Relaxed surfaces of SrKSc2Zn8 (P6/mmm)

Miller indices refer to the conventional cell with roughly a = 4.4 Å, c = 15.2 Å. A slab's termination, or an adsorbate's site, needn't be the most stable one. Unless it was free, the lattice is the bulk crystal's, which may come from another functional.

A (0001) slab (2 K, 4 Sc, 2 Sr and 16 Zn atoms), relaxed in r2SCAN+rVV10:
24
Lattice="4.4019 0 0 0 7.6243 0 0 0 30.8094" pbc="T T F"
K 0 0 8.056
Zn 2.201 1.281 10.392
Zn 0 2.552 10.414
Zn 0 5.073 10.414
Zn 2.201 6.344 10.392
Sc 0 0 11.714
Sc 2.201 3.812 11.761
Zn 2.201 1.268 13.109
Zn 0 2.54 13.136
Zn 0 5.084 13.136
Zn 2.201 6.357 13.109
Sr 0 0 15.396
Sr 2.201 3.812 15.414
Zn 2.201 1.272 17.674
Zn 0 2.544 17.701
Zn 0 5.08 17.701
Zn 2.201 6.353 17.674
Sc 0 0 19.048
Sc 2.201 3.812 19.095
Zn 2.201 1.26 20.395
Zn 0 2.531 20.418
Zn 0 5.093 20.418
Zn 2.201 6.364 20.395
K 2.201 3.812 22.753

A (10-12) slab (4 K, 8 Sc, 4 Sr and 32 Zn atoms), relaxed in r2SCAN+rVV10:
48
Lattice="4.4019 0 0 0 17.0492 0 0 0 29.0887" pbc="T T F"
Sc 0 10.137 7.906
Zn 2.201 8.534 8.395
Zn 0 16.931 8.462
K 2.201 5.115 9.322
Zn 2.201 10.985 9.398
Sr 0 13.589 9.408
Zn 2.201 16.244 9.356
Zn 0 7.919 9.497
Zn 0 2.271 9.689
Zn 2.201 1.562 10.375
Zn 0 10.418 10.654
Sc 0 16.799 11.1
Sc 2.201 8.585 11.264
Zn 2.201 14.993 11.58
Zn 0 6.831 11.774
Zn 0 14.477 12.713
Zn 2.201 0.488 12.754
Sr 2.201 11.898 12.831
K 0 3.426 12.865
Zn 2.201 6.279 12.908
Zn 0 9.321 12.966
Zn 0 17.008 13.909
Zn 2.201 8.762 14.103
Sc 2.201 15.228 14.448
Sc 0 6.937 14.64
Zn 0 13.403 14.985
Zn 2.201 5.157 15.18
Zn 2.201 12.844 16.123
K 2.201 1.69 16.224
Zn 0 15.886 16.181
Zn 0 4.627 16.334
Sr 0 10.267 16.257
Zn 2.201 7.688 16.376
Zn 2.201 15.334 17.314
Zn 0 7.172 17.509
Sc 0 13.58 17.825
Sc 2.201 5.366 17.989
Zn 2.201 11.747 18.435
Zn 0 3.553 18.714
Zn 2.201 2.844 19.4
Zn 2.201 14.246 19.592
Zn 0 5.921 19.733
Sr 2.201 8.576 19.681
Zn 0 11.18 19.691
K 0 0 19.767
Zn 2.201 5.234 20.626
Zn 0 13.631 20.693
Sc 2.201 12.028 21.182

A (11-24) slab (6 K, 12 Sc, 6 Sr and 48 Zn atoms), relaxed in r2SCAN+rVV10:
72
Lattice="7.6243 0 0 0 17.6083 0 0 0 26.6034" pbc="T T F"
Zn 1.242 1.078 7.959
Zn 6.382 1.078 7.959
Zn 1.248 10.317 8.113
Zn 6.376 10.317 8.113
K 0 6.724 8.322
Sr 0 15.441 8.506
Sc 3.812 2.118 8.555
Sc 3.812 11.242 8.741
Zn 1.252 3.281 9.125
Zn 6.372 3.281 9.125
Zn 1.275 12.477 9.331
Zn 6.349 12.477 9.331
Zn 2.565 17.424 9.702
Zn 5.059 17.424 9.702
Zn 2.562 8.916 9.836
Zn 5.062 8.916 9.836
K 3.812 5.579 10.345
Sr 3.812 14.392 10.395
Sc 0 0.923 10.518
Sc 0 9.982 10.643
Zn 2.547 2.173 11.063
Zn 5.077 2.173 11.063
Zn 2.541 11.23 11.241
Zn 5.084 11.23 11.241
Zn 1.282 16.248 11.557
Zn 6.342 16.248 11.557
Zn 1.284 7.729 11.7
Zn 6.34 7.729 11.7
K 0 4.411 12.33
Sr 0 13.217 12.342
Sc 3.812 17.518 12.346
Sc 3.812 8.873 12.466
Zn 1.286 1.082 13.001
Zn 6.339 1.082 13.001
Zn 1.28 10.135 13.154
Zn 6.344 10.135 13.154
Zn 2.532 15.178 13.449
Zn 5.092 15.178 13.449
Zn 2.527 6.622 13.603
Zn 5.098 6.622 13.603
Sc 0 16.439 14.137
K 3.812 3.293 14.273
Sc 0 7.795 14.257
Sr 3.812 12.096 14.261
Zn 2.528 17.584 14.904
Zn 5.097 17.584 14.904
Zn 2.53 9.065 15.046
Zn 5.094 9.065 15.046
Zn 1.272 14.083 15.363
Zn 6.353 14.083 15.363
Zn 1.265 5.532 15.541
Zn 6.359 5.532 15.541
Sc 3.812 15.331 15.961
Sc 3.812 6.782 16.086
Sr 0 10.921 16.208
K 0 2.125 16.259
Zn 1.25 16.397 16.767
Zn 6.375 16.397 16.767
Zn 1.247 7.889 16.902
Zn 6.378 7.889 16.902
Zn 2.537 12.835 17.272
Zn 5.088 12.835 17.272
Zn 2.56 4.424 17.479
Zn 5.065 4.424 17.479
Sc 0 14.071 17.863
Sc 0 5.587 18.049
Sr 3.812 9.872 18.097
K 3.812 0.98 18.281
Zn 2.564 14.995 18.49
Zn 5.06 14.995 18.49
Zn 2.57 6.626 18.644
Zn 5.055 6.626 18.644

A (11-20) slab (5 K, 10 Sc, 5 Sr and 40 Zn atoms), relaxed in r2SCAN+rVV10:
60
Lattice="7.6243 0 0 0 15.2494 0 0 0 24.3638" pbc="T T F"
K 3.812 7.625 7.534
Sr 3.812 0 7.63
Zn 1.255 2.326 7.799
Zn 6.369 2.326 7.799
Zn 1.243 4.801 7.813
Zn 6.381 4.801 7.813
Zn 1.243 10.448 7.813
Zn 6.381 10.448 7.813
Zn 1.255 12.923 7.799
Zn 6.369 12.923 7.799
Sc 3.812 3.623 7.888
Sc 3.812 11.627 7.888
K 0 7.625 9.838
Sr 0 0 9.869
Zn 2.553 2.265 9.997
Zn 5.071 2.265 9.997
Zn 2.556 5.033 9.967
Zn 5.068 5.033 9.967
Zn 2.556 10.216 9.967
Zn 5.068 10.216 9.967
Zn 2.553 12.985 9.997
Zn 5.071 12.985 9.997
Sc 0 3.673 10.22
Sc 0 11.577 10.22
Sr 3.812 0 12.182
Zn 1.294 2.159 12.182
Zn 6.33 2.159 12.182
Sc 3.812 3.735 12.182
Zn 1.298 5.136 12.182
Zn 6.326 5.136 12.182
K 3.812 7.625 12.182
Zn 1.298 10.113 12.182
Zn 6.326 10.113 12.182
Sc 3.812 11.514 12.182
Zn 1.294 13.09 12.182
Zn 6.33 13.09 12.182
Sc 0 3.673 14.144
Sc 0 11.577 14.144
Zn 2.553 2.265 14.366
Zn 5.071 2.265 14.366
Zn 2.556 5.033 14.397
Zn 5.068 5.033 14.397
Zn 2.556 10.216 14.397
Zn 5.068 10.216 14.397
Zn 2.553 12.985 14.366
Zn 5.071 12.985 14.366
Sr 0 0 14.495
K 0 7.625 14.526
Sc 3.812 3.623 16.476
Sc 3.812 11.627 16.476
Zn 1.255 2.326 16.565
Zn 6.369 2.326 16.565
Zn 1.243 4.801 16.551
Zn 6.381 4.801 16.551
Zn 1.243 10.448 16.551
Zn 6.381 10.448 16.551
Zn 1.255 12.923 16.565
Zn 6.369 12.923 16.565
Sr 3.812 0 16.734
K 3.812 7.625 16.83

A (11-22) slab (5 K, 10 Sc, 5 Sr and 40 Zn atoms), relaxed in r2SCAN+rVV10:
60
Lattice="7.6243 0 0 0 15.8721 0 0 0 26.7974" pbc="T T F"
Zn 1.237 9.456 7.88
Zn 6.387 9.456 7.88
Sc 3.812 10.56 8.257
Zn 1.258 11.833 8.558
Zn 6.366 11.833 8.558
K 0 6.088 8.925
Sr 3.812 14.128 9.084
Zn 1.255 0.519 9.9
Zn 6.37 0.519 9.9
Zn 2.562 8.613 9.853
Zn 5.063 8.613 9.853
Sc 3.812 1.709 10.304
Sc 0 9.826 10.474
Zn 1.238 2.917 10.562
Zn 6.387 2.917 10.562
Zn 2.554 11.267 10.676
Zn 5.071 11.267 10.676
K 3.812 5.491 11.202
Sr 0 13.483 11.176
Zn 1.3 7.879 11.941
Zn 6.324 7.879 11.941
Zn 2.559 15.628 11.938
Zn 5.065 15.628 11.938
Sc 3.812 9.234 12.334
Sc 0 1.044 12.559
Zn 2.549 2.397 12.698
Zn 5.075 2.397 12.698
Zn 1.294 10.733 12.792
Zn 6.33 10.733 12.792
K 0 4.884 13.399
Sr 3.812 12.82 13.399
Zn 1.294 14.907 14.005
Zn 6.33 14.907 14.005
Zn 2.549 7.371 14.1
Zn 5.075 7.371 14.1
Sc 0 8.724 14.238
Sc 3.812 0.534 14.464
Zn 1.3 1.889 14.856
Zn 6.324 1.889 14.856
Zn 2.559 10.012 14.859
Zn 5.065 10.012 14.859
K 3.812 4.277 15.596
Sr 0 12.157 15.621
Zn 2.554 14.373 16.122
Zn 5.071 14.373 16.122
Zn 1.238 6.851 16.236
Zn 6.387 6.851 16.236
Sc 0 15.814 16.323
Sc 3.812 8.059 16.494
Zn 2.562 1.155 16.945
Zn 5.063 1.155 16.945
Zn 1.255 9.249 16.897
Zn 6.37 9.249 16.897
Sr 3.812 11.512 17.713
K 0 3.68 17.872
Zn 1.258 13.807 18.24
Zn 6.366 13.807 18.24
Sc 3.812 15.08 18.541
Zn 1.237 0.312 18.918
Zn 6.387 0.312 18.918

A (11-25) slab (6 K, 12 Sc, 6 Sr and 48 Zn atoms), relaxed in r2SCAN+rVV10 with the first 29 atoms held:
72
Lattice="7.6243 0 0 3.8122 18.8056 0 0 0 26.7778" pbc="T T F"
Zn 1.271 4.439 11.35
Zn 6.354 4.439 11.35
K 7.624 1.031 11.604
Zn 5.083 16.428 11.859
Zn 10.166 16.428 11.859
Sc 3.812 5.51 12.123
Zn 6.354 12.942 12.057
Zn 8.895 12.942 12.057
Sr 7.624 9.79 12.497
Zn 6.354 6.637 12.936
Zn 8.895 6.637 12.936
Sc 3.812 14.069 12.871
Zn 2.541 3.151 13.134
Zn 5.083 3.151 13.134
K 7.624 18.549 13.389
Zn 6.354 15.14 13.644
Zn 8.895 15.14 13.644
Zn 2.541 11.654 13.842
Zn 5.083 11.654 13.842
Sc 7.624 4.222 13.907
Sr 3.812 8.502 14.281
Zn 2.541 5.349 14.72
Zn 5.083 5.349 14.72
Sc 7.624 12.781 14.655
Zn 1.271 1.863 14.919
Zn 6.354 1.863 14.919
K 3.812 17.261 15.174
Zn 5.083 13.852 15.428
Zn 10.166 13.852 15.428
Zn 6.37 7.367 7.968
Zn 8.879 7.367 7.968
Zn 6.376 15.695 8.645
Zn 8.873 15.695 8.645
Sc 3.812 8.207 8.716
Sr 7.624 12.401 8.892
Zn 6.345 9.39 9.414
Zn 8.904 9.39 9.414
Sc 3.812 16.653 9.363
K 3.812 2.4 9.544
Zn 2.55 5.788 9.565
Zn 5.075 5.788 9.565
Zn 6.368 17.755 10.047
Zn 8.881 17.755 10.047
Zn 5.066 14.242 10.26
Zn 10.183 14.242 10.26
Sc 7.624 6.792 10.444
Sr 3.812 11.169 10.692
Zn 2.539 7.965 11.191
Zn 5.085 7.965 11.191
Sc 7.624 15.288 11.154
Sc 3.812 2.981 15.622
Zn 6.346 10.344 15.61
Zn 8.902 10.344 15.61
Sr 7.624 7.123 16.086
Sc 3.812 11.518 16.344
Zn 1.255 4.045 16.517
Zn 6.37 4.045 16.517
Zn 2.547 0.513 16.753
Zn 5.077 0.513 16.753
K 7.624 15.966 16.935
Zn 6.368 12.521 17.235
Zn 8.881 12.521 17.235
Sc 7.624 1.627 17.404
Zn 2.537 8.888 17.371
Zn 5.088 8.888 17.371
Sr 3.812 5.88 17.868
Zn 2.563 2.586 18.132
Zn 5.062 2.586 18.132
Sc 7.624 10.087 18.082
Zn 2.561 10.896 18.803
Zn 5.063 10.896 18.803
K 3.812 14.277 18.896

A (10-14) slab (4 K, 8 Sc, 4 Sr and 32 Zn atoms), relaxed in r2SCAN+rVV10:
48
Lattice="4.4019 0 0 0 21.5654 0 0 0 25.5477" pbc="T T F"
Zn 2.201 2.497 8.152
Zn 2.201 13.625 8.296
K 0 5.473 8.576
Zn 0 19.529 8.624
Zn 0 1.602 8.658
Sr 0 16.146 8.7
Sc 2.201 21.323 8.66
Zn 0 9.049 8.781
Sc 2.201 10.837 8.82
Zn 0 12.689 8.835
Zn 2.201 18.616 9.415
Zn 2.201 8.143 9.592
Zn 0 21.459 10.489
Zn 0 10.95 10.676
Zn 2.201 16.83 11.205
Zn 2.201 6.342 11.39
Sc 0 18.711 11.382
Zn 2.201 20.562 11.384
K 2.201 2.678 11.498
Sc 0 8.16 11.514
Sr 2.201 13.471 11.461
Zn 2.201 10.048 11.577
Zn 0 15.975 12.143
Zn 0 5.452 12.312
Zn 2.201 18.81 13.235
Zn 2.201 8.287 13.404
Zn 0 14.214 13.97
Sc 2.201 16.102 14.034
K 0 0.018 14.05
Sr 0 10.791 14.087
Zn 0 3.7 14.164
Sc 2.201 5.551 14.165
Zn 0 17.92 14.158
Zn 0 7.433 14.343
Zn 2.201 13.312 14.871
Zn 2.201 2.803 15.059
Zn 0 16.119 15.956
Zn 0 5.646 16.133
Zn 2.201 11.573 16.712
Sc 0 13.425 16.728
Sr 2.201 8.116 16.848
Zn 2.201 15.213 16.766
Zn 2.201 1.094 16.89
Sc 0 2.939 16.888
Zn 2.201 4.733 16.924
K 2.201 18.789 16.971
Zn 0 10.637 17.252
Zn 0 0.2 17.396

A (21-32) slab (8 K, 16 Sc, 8 Sr and 64 Zn atoms), relaxed in r2SCAN+rVV10:
96
Lattice="11.6464 0 0 -3.3275 15.5193 0 0 0 26.8406" pbc="T T F"
Sc -0.056 11.307 7.951
Zn 2.54 10.149 8.107
Zn 10.138 2.014 8.199
Zn 0.991 1.787 8.369
K 7.536 7.22 8.359
Sr 0.101 15.019 8.442
Zn 2.425 12.575 8.491
Zn 5.001 9.955 8.592
Zn 9.981 4.569 8.737
Zn 0.834 4.205 8.793
Zn 4.929 12.417 9.007
Sc 3.337 3.044 9.207
Sc 7.536 11.088 9.288
Zn 5.836 1.755 9.43
Zn -1.666 9.75 9.489
K 3.197 6.963 9.655
Zn -1.697 12.421 9.839
Sr 7.476 14.703 9.781
Zn 8.276 1.684 9.883
Zn 5.818 4.258 9.882
Zn 0.803 9.62 9.916
Zn 8.211 4.235 10.369
Zn 0.774 12.299 10.423
Sc 10.795 2.758 10.693
Zn 1.668 1.343 10.788
Sc 3.277 10.789 10.802
Zn 5.857 9.371 10.858
Sr 3.347 14.46 11.185
Zn 4.138 1.255 11.262
Zn 1.662 4.029 11.251
K -0.809 6.709 11.268
Zn 8.335 9.3 11.31
Zn 5.854 12.1 11.353
Zn 4.135 3.955 11.738
Zn 8.354 12.035 11.796
Sc 6.645 2.493 12.131
Sc -0.817 10.549 12.119
Zn 9.157 1.001 12.196
Zn 1.652 9.092 12.251
Zn 0.015 0.953 12.676
Zn 9.139 3.785 12.707
K 6.639 6.415 12.7
Zn 4.182 8.993 12.73
Sr -0.85 14.201 12.694
Zn 1.645 11.964 12.781
Zn 0.002 3.722 13.172
Zn 4.176 11.844 13.249
Sc 2.465 2.311 13.417
Sc 6.686 10.265 13.423
Zn 4.975 0.732 13.592
Zn 9.149 8.854 13.669
Zn 7.506 0.613 14.06
Zn 4.969 3.584 14.11
K 2.512 6.161 14.141
Zn 0.012 8.791 14.134
Sr 6.673 13.894 14.146
Zn 9.135 11.623 14.165
Zn 7.499 3.484 14.589
Zn -0.006 11.575 14.645
Sc 9.967 2.027 14.722
Sc 2.506 10.083 14.71
Zn 0.797 0.541 15.045
Zn 5.016 8.622 15.103
Zn 3.297 0.477 15.487
Zn 0.816 3.276 15.531
K 9.96 5.868 15.572
Zn 7.489 8.547 15.59
Zn 5.013 11.321 15.578
Sr 2.476 13.636 15.656
Sc 5.874 1.787 16.038
Zn 3.294 3.206 15.983
Sc -1.645 9.819 16.148
Zn 7.482 11.233 16.053
Zn 8.376 0.277 16.417
Zn 0.94 8.341 16.471
Zn 8.348 2.956 16.925
Zn 10.848 0.156 17.002
Zn 3.333 8.319 16.959
Zn 0.874 10.892 16.958
Sr -1.653 13.392 17.06
K 5.954 5.614 17.185
Zn 10.817 2.827 17.352
Zn 3.315 10.822 17.41
Sc 1.615 1.488 17.552
Sc 5.813 9.533 17.634
Zn 4.222 0.16 17.834
Zn 8.317 8.372 18.048
Zn -0.831 8.007 18.104
Zn 4.15 2.621 18.249
Zn 6.726 0.001 18.349
Sr 5.722 13.077 18.399
K 1.614 5.356 18.482
Zn 8.159 10.79 18.472
Zn -0.987 10.562 18.641
Zn 6.611 2.427 18.734
Sc 9.207 1.269 18.89

A (10-13) slab (4 K, 8 Sc, 4 Sr and 32 Zn atoms), relaxed in r2SCAN+rVV10 with the first 17 atoms held:
48
Lattice="4.4019 0 0 2.201 19.0615 0 0 0 27.5763" pbc="T T F"
Zn 4.402 17.089 11.846
Zn 2.201 11.123 12.137
Sc 4.402 9.249 12.32
Zn 4.402 0.958 12.456
Zn 2.201 7.429 12.544
K 2.201 3.813 13.008
Zn 2.201 0.196 13.473
Zn 4.402 6.667 13.56
Sc 2.201 17.438 13.697
Zn 4.402 15.564 13.88
Zn 2.201 9.598 14.17
Sr 4.402 12.2 14.533
Zn 2.201 14.802 14.896
Zn 4.402 8.835 15.187
Sc 2.201 6.961 15.37
Zn 4.402 17.733 15.506
Zn 4.402 5.142 15.594
Zn 2.201 1.112 8.088
Zn 2.201 14.165 8.38
Sr 4.402 16.7 8.452
Zn 4.402 0.291 8.853
Zn 4.402 13.292 9.021
Sc 2.201 11.471 9.285
Zn 4.402 9.721 9.514
Zn 2.201 3.269 9.69
K 4.402 6.172 9.826
Zn 4.402 2.452 10.271
Zn 2.201 8.938 10.466
Sc 2.201 0.568 10.673
Zn 2.201 17.706 10.79
Zn 4.402 11.879 11.115
Sr 2.201 14.457 11.532
K 4.402 1.538 15.99
Zn 2.201 17.02 16.54
Zn 2.201 4.383 16.608
Sc 4.402 15.183 16.705
Zn 2.201 13.273 16.95
Zn 4.402 7.359 17.249
Sr 2.201 9.902 17.6
Zn 4.402 12.488 18.078
Zn 2.201 6.572 18.193
Sc 4.402 4.813 18.407
Zn 2.201 15.519 18.568
Zn 2.201 3.003 18.696
K 4.402 18.282 19.197
Zn 4.402 2.188 19.309
Zn 4.402 14.709 19.53
Sc 2.201 13.035 19.7

A (11-23) slab (6 K, 12 Sc, 6 Sr and 48 Zn atoms), relaxed in r2SCAN+rVV10 with the first 29 atoms held:
72
Lattice="7.6243 0 0 3.8122 16.6176 0 0 0 27.6494" pbc="T T F"
Zn 1.271 3.723 11.79
Zn 6.354 3.723 11.79
Zn 2.541 9.396 11.849
Zn 5.083 9.396 11.849
Sr 3.812 14.868 11.82
Sc 7.624 10.609 12.373
Zn 2.541 0.361 12.733
Zn 5.083 0.361 12.733
K 3.812 6.122 12.829
Zn 5.083 11.884 12.926
Zn 10.166 11.884 12.926
Sc 7.624 1.636 13.285
Zn 2.541 2.848 13.81
Zn 5.083 2.848 13.81
Sr 7.624 13.994 13.839
Zn 6.354 8.522 13.868
Zn 8.895 8.522 13.868
Sc 3.812 9.734 14.393
K 7.624 5.248 14.849
Zn 5.083 16.104 14.753
Zn 10.166 16.104 14.753
Zn 6.354 11.009 14.945
Zn 8.895 11.009 14.945
Sc 3.812 0.762 15.305
Zn 1.271 1.974 15.83
Zn 6.354 1.974 15.83
Zn 2.541 7.647 15.888
Zn 5.083 7.647 15.888
Sr 3.812 13.119 15.859
Sr 7.624 0.03 7.839
Zn 5.063 11.53 7.921
Zn 10.186 11.53 7.921
Sc 7.624 12.502 8.449
K 3.812 7.964 8.576
Zn 2.54 2.264 8.747
Zn 5.084 2.264 8.747
Zn 5.092 13.815 8.881
Zn 10.157 13.815 8.881
Sc 7.624 3.388 9.304
Zn 2.56 4.59 9.7
Zn 5.064 4.59 9.7
Zn 6.366 10.312 9.801
Zn 8.883 10.312 9.801
Sr 7.624 15.835 9.776
Sc 3.812 11.482 10.449
Zn 1.263 1.233 10.707
Zn 6.361 1.233 10.707
K 7.624 7.056 10.749
Zn 6.349 12.791 10.92
Zn 8.9 12.791 10.92
Sc 3.812 2.477 11.352
Sc 7.624 8.912 16.325
Zn 6.364 15.185 16.752
Zn 8.885 15.185 16.752
K 3.812 4.288 16.943
Zn 2.562 10.136 16.976
Zn 5.062 10.136 16.976
Sc 3.812 16.524 17.234
Zn 2.549 1.064 17.861
Zn 5.075 1.064 17.861
Zn 6.368 6.691 17.928
Zn 8.881 6.691 17.928
Sr 7.624 12.14 18.019
Sc 3.812 7.944 18.363
Zn 6.376 9.003 18.848
Zn 8.873 9.003 18.848
Zn 5.089 14.354 18.811
Zn 10.16 14.354 18.811
K 7.624 3.447 19.126
Sc 7.624 15.585 19.265
Zn 1.251 0.011 19.805
Zn 6.373 0.011 19.805

A (21-33) slab (8 K, 16 Sc, 8 Sr and 64 Zn atoms), relaxed in r2SCAN+rVV10 with the first 37 atoms held:
96
Lattice="11.6464 0 0 0.8319 15.8503 0 0 0 27.2758" pbc="T T F"
Sr 3.328 13.886 11.559
Zn 11.646 0.379 11.724
Sc 10.814 9.943 11.939
Zn 8.319 11.411 11.856
Zn 9.151 3.117 12.001
Zn 1.664 8.542 12.041
K 6.655 5.764 12.252
Zn 11.646 2.986 12.463
Zn 4.159 8.411 12.503
Zn 4.991 0.117 12.648
Sc 2.496 1.584 12.565
Zn 1.664 11.149 12.78
Sr 10.814 13.493 12.945
Zn 8.319 15.836 13.11
Zn 4.159 11.018 13.242
Sc 6.655 9.55 13.325
Zn 4.991 2.724 13.387
Zn 9.151 8.149 13.427
K 2.496 5.371 13.638
Zn 7.487 2.593 13.849
Zn 11.646 8.018 13.889
Sc 9.983 1.192 13.951
Zn 1.664 15.574 14.034
Zn 9.151 10.756 14.166
Sr 6.655 13.1 14.331
Zn 4.159 15.443 14.496
Zn 11.646 10.625 14.628
Sc 2.496 9.158 14.711
Zn 0.832 2.331 14.773
Zn 4.991 7.756 14.813
K 9.983 4.978 15.024
Zn 3.328 2.2 15.235
Sc 5.823 0.799 15.337
Zn 7.487 7.625 15.275
Zn 9.151 15.181 15.42
Zn 4.991 10.363 15.552
Sr 2.496 12.707 15.717
Zn 2.533 9.929 7.944
K 7.68 6.961 8.018
Sc 11.57 11.094 7.954
Zn 5.016 9.666 8.423
Zn 2.409 12.311 8.587
Zn 5.91 1.48 8.752
Sr 11.709 14.752 8.795
Zn 8.428 1.353 8.954
Zn 4.931 12.092 9.076
Sc 7.537 10.737 9.243
K 3.263 6.552 9.346
Zn 9.968 9.37 9.297
Zn 8.434 3.763 9.547
Zn 5.983 4.031 9.462
Zn 0.81 9.204 9.719
Zn 1.661 1.016 9.888
Sc 10.844 2.401 9.855
Zn 9.928 12.027 9.94
Sr 7.45 14.298 10.078
Zn 4.103 0.827 10.351
Zn 0.775 11.835 10.495
Zn 1.7 3.489 10.596
Zn 5.85 8.882 10.663
Sc 3.282 10.309 10.651
K 10.838 6.189 10.831
Zn 4.139 3.355 10.979
Zn 8.323 8.762 11.107
Zn 9.168 0.484 11.249
Sc 6.651 1.908 11.251
Zn 5.834 11.537 11.397
Zn 11.631 15.033 15.859
Sc 9.99 8.798 16.022
Zn 7.476 10.248 16.017
Zn 8.333 1.968 16.169
Zn 0.91 7.322 16.22
Sc 1.709 0.432 16.625
Zn 10.794 1.832 16.611
K 5.92 4.55 16.633
Zn 3.322 7.245 16.691
Zn 5.044 14.766 16.787
Zn 0.864 9.856 16.929
Sr 9.998 12.296 17.178
Zn 7.541 14.571 17.349
Sc 5.792 8.4 17.425
Zn 3.309 9.726 17.382
Zn 4.185 1.542 17.552
Zn 8.271 7.186 17.726
Zn 10.765 6.833 17.806
Zn 6.676 1.345 17.952
K 1.652 4.173 17.988
Sc 9.951 15.844 18.025
Zn 0.872 14.447 18.179
Zn 8.143 9.556 18.385
Sr 5.716 11.863 18.507
Zn 10.648 9.359 18.555
Zn 3.394 14.307 18.694
Zn 11.671 1.004 18.841
Zn 2.498 0.848 19.336
Sc 5.886 15.498 19.33

A (10-15) slab (5 K, 10 Sc, 5 Sr and 40 Zn atoms), relaxed in r2SCAN+rVV10 with the first 20 atoms held:
60
Lattice="4.4019 0 0 2.201 24.4103 0 0 0 27.2785" pbc="T T F"
Zn 2.201 15.924 11.56
Sc 4.402 17.785 11.851
Zn 2.201 19.602 12.089
Zn 4.402 14.932 12.354
K 2.201 23.22 12.543
Zn 2.201 7.098 12.732
Zn 4.402 2.428 12.997
Sc 2.201 4.245 13.235
Zn 4.402 6.106 13.526
Sr 4.402 9.527 13.734
Zn 2.201 17.618 13.677
Zn 2.201 1.436 13.791
Zn 4.402 12.948 13.942
Sc 2.201 14.808 14.233
Zn 4.402 16.625 14.47
Zn 2.201 11.955 14.735
K 4.402 20.243 14.925
Zn 4.402 4.121 15.114
Zn 4.402 23.861 15.379
Sc 4.402 1.268 15.616
K 4.402 5.115 7.778
Zn 2.201 13.015 8.244
Zn 4.402 8.467 8.279
Sc 2.201 10.202 8.487
Zn 4.402 12.026 8.696
Zn 2.201 7.449 8.989
Sr 4.402 15.467 8.97
Zn 2.201 23.392 9.116
Zn 4.402 18.857 9.21
Sc 2.201 20.619 9.455
Zn 4.402 22.445 9.573
Zn 2.201 17.853 9.915
K 2.201 1.72 10.252
Zn 4.402 10.12 10.37
Zn 2.201 5.403 10.554
Sc 4.402 7.246 10.878
Zn 2.201 9.112 11.152
Zn 4.402 20.599 11.284
Zn 4.402 4.403 11.357
Sr 2.201 12.52 11.387
Zn 2.201 3.177 15.962
Sr 2.201 6.556 16.085
Zn 4.402 14.628 16.079
Zn 2.201 22.871 16.185
Zn 2.201 9.951 16.319
Sc 4.402 11.801 16.589
Zn 2.201 13.627 16.874
Zn 4.402 8.971 17.128
K 2.201 17.143 17.439
Zn 2.201 1.209 17.556
Zn 2.201 21.01 17.862
Sc 4.402 22.846 18.01
Zn 4.402 0.209 18.26
Zn 4.402 20.067 18.286
Sr 4.402 3.606 18.509
Zn 2.201 11.675 18.512
Zn 4.402 7.061 18.781
Sc 2.201 8.918 19
Zn 2.201 6.096 19.226
Zn 4.402 10.71 19.236
